Relaxed surfaces of Ba3Lu2O6 (I4/mmm)

Miller indices refer to the conventional cell with roughly a = 4.3 Å, c = 21.7 Å. A slab's termination, or an adsorbate's site, needn't be the most stable one. Unless it was free, the lattice is the bulk crystal's, which may come from another functional.

A (001) slab (3 Ba, 2 Lu and 6 O atoms), relaxed in r2SCAN:
11
Lattice="4.2956 0 0 0 4.2956 0 0 0 24.2871" pbc="T T F"
O 0 0 7.945
Ba 2.148 2.148 8.25
Lu 0 0 9.968
O 2.148 0 10.339
O 0 2.148 10.339
Ba 2.148 2.148 12.144
O 2.148 0 13.948
O 0 2.148 13.948
Lu 0 0 14.319
Ba 2.148 2.148 16.037
O 0 0 16.342

A (101) slab (9 Ba, 6 Lu and 18 O atoms), relaxed in r2SCAN:
33
Lattice="4.2956 0 0 -2.1478 10.9344 0 0 0 27.7302" pbc="T T F"
O 0 2.225 7.862
Lu 2.148 2.657 8.13
O 2.148 4.523 8.978
Ba 2.148 7.119 9.083
O 0 8.756 9.24
Ba 2.148 10.919 9.534
O 2.148 1.564 9.904
Ba 0 3.915 10.511
O 0 6.346 11.218
Lu 0 8.391 11.388
O 2.148 8.774 11.402
O 0 1.256 11.973
Lu 2.148 1.653 12.14
O 2.148 3.663 12.624
Ba 2.148 6.219 13.145
O 0 8.398 13.596
Ba 2.148 10.091 13.865
O 2.148 0.849 14.135
Ba 0 3.028 14.585
O 0 5.583 15.106
Lu 0 7.594 15.59
O 2.148 7.991 15.757
O 0 0.472 16.328
Lu 2.148 0.856 16.343
O 2.148 2.901 16.512
Ba 2.148 5.332 17.219
O 0 7.683 17.826
Ba 2.148 9.262 18.196
O 2.148 0.491 18.49
Ba 0 2.128 18.647
O 0 4.724 18.752
Lu 0 6.59 19.6
O 2.148 7.022 19.868

A (102) slab (18 Ba, 12 Lu and 36 O atoms), relaxed in r2SCAN:
66
Lattice="4.2956 0 0 0 23.0998 0 0 0 28.4201" pbc="T T F"
O 0 2.555 7.829
Lu 2.148 3.002 8.143
Ba 2.148 16.033 8.853
O 2.148 4.731 9.254
Ba 0 0.096 9.428
O 2.148 13.22 9.443
O 2.148 1.853 9.827
Lu 0 13.337 9.916
Ba 2.148 7.008 10.052
O 0 15.379 10.133
O 2.148 17.888 10.191
O 0 20.191 10.156
Lu 2.148 20.156 10.483
O 0 9.257 10.693
Ba 0 3.695 10.766
O 2.148 22.263 10.768
Ba 2.148 10.621 11.196
O 0 6.196 11.547
Ba 0 17.792 11.646
O 0 12.676 11.833
O 0 1.081 11.869
Lu 2.148 1.106 11.927
Lu 0 8.02 12.514
O 2.148 19.707 12.55
O 2.148 8.41 12.642
Ba 2.148 14.337 12.757
O 2.148 3.086 12.919
Ba 0 21.59 12.997
O 2.148 11.693 13.733
O 2.148 0.006 13.819
O 2.148 16.676 13.812
Ba 2.148 5.436 13.945
Lu 0 11.992 14.017
Lu 2.148 18.664 14.403
Ba 0 2.12 14.476
O 0 7.549 14.602
O 0 13.979 14.608
O 0 18.962 14.687
Ba 2.148 9.065 15.423
O 0 4.47 15.501
Ba 0 16.318 15.663
O 0 22.246 15.778
O 0 10.949 15.87
Lu 2.148 22.635 15.906
Lu 0 6.45 16.493
O 2.148 6.475 16.551
O 2.148 17.979 16.587
Ba 2.148 12.863 16.774
O 2.148 1.36 16.873
Ba 0 20.035 17.224
Ba 2.148 3.861 17.654
O 0 8.393 17.652
O 2.148 21.398 17.727
Lu 0 10.5 17.937
O 0 12.767 18.229
O 2.148 10.465 18.264
O 2.148 15.277 18.287
Ba 0 0.548 18.368
Lu 2.148 17.319 18.504
O 0 5.703 18.593
Ba 2.148 7.459 18.992
O 0 17.436 18.977
O 0 2.825 19.166
Ba 0 14.623 19.567
Lu 0 4.554 20.277
O 2.148 5.001 20.591

A (100) slab (15 Ba, 10 Lu and 30 O atoms), relaxed in r2SCAN:
55
Lattice="4.2956 0 0 0 21.4427 0 0 0 24.3913" pbc="T T F"
Ba 2.148 10.721 7.834
O 0 2.019 7.861
O 0 8.82 7.873
O 0 12.623 7.873
O 0 19.424 7.861
Lu 2.148 2.43 8.028
Lu 2.148 19.013 8.028
Ba 2.148 6.897 8.1
Ba 2.148 14.546 8.1
O 2.148 4.434 8.466
O 2.148 17.009 8.466
Ba 0 0 9.893
O 2.148 1.789 10.012
Lu 0 8.659 10.042
O 2.148 9.05 9.974
O 2.148 12.392 9.974
Lu 0 12.784 10.042
O 2.148 19.653 10.012
Ba 0 4.013 10.118
O 0 6.611 10.135
O 0 14.831 10.135
Ba 0 17.43 10.118
O 0 1.751 12.196
Lu 2.148 2.159 12.196
O 2.148 4.238 12.196
Ba 2.148 6.808 12.196
O 0 9.022 12.196
Ba 2.148 10.721 12.196
O 0 12.42 12.196
Ba 2.148 14.635 12.196
O 2.148 17.204 12.196
Lu 2.148 19.284 12.196
O 0 19.692 12.196
Ba 0 4.013 14.273
O 0 6.611 14.256
Lu 0 8.659 14.349
Lu 0 12.784 14.349
O 0 14.831 14.256
Ba 0 17.43 14.273
O 2.148 1.789 14.379
O 2.148 9.05 14.417
O 2.148 12.392 14.417
O 2.148 19.653 14.379
Ba 0 0 14.498
O 2.148 4.434 15.925
O 2.148 17.009 15.925
Ba 2.148 6.897 16.291
Ba 2.148 14.546 16.291
Lu 2.148 2.43 16.363
Lu 2.148 19.013 16.363
O 0 2.019 16.53
O 0 8.82 16.518
O 0 12.623 16.518
O 0 19.424 16.53
Ba 2.148 10.721 16.557

A (001) slab (6 Ba, 4 Lu and 12 O atoms), relaxed in r2SCAN with the first 12 atoms held:
22
Lattice="4.2956 0 0 0 4.2956 0 0 0 35.0085" pbc="T T F"
Ba 2.148 2.148 12.144
O 2.148 0 13.94
O 0 2.148 13.94
Lu 0 0 14.326
Ba 2.148 2.148 16.056
O 0 0 16.387
O 2.148 2.148 18.621
Ba 0 0 18.952
Lu 2.148 2.148 20.682
O 2.148 0 21.069
O 0 2.148 21.069
Ba 0 0 22.865
O 0 0 7.942
Ba 2.148 2.148 8.25
Lu 0 0 9.964
O 2.148 0 10.335
O 0 2.148 10.335
O 2.148 0 24.674
O 0 2.148 24.674
Lu 2.148 2.148 25.045
Ba 0 0 26.759
O 2.148 2.148 27.067
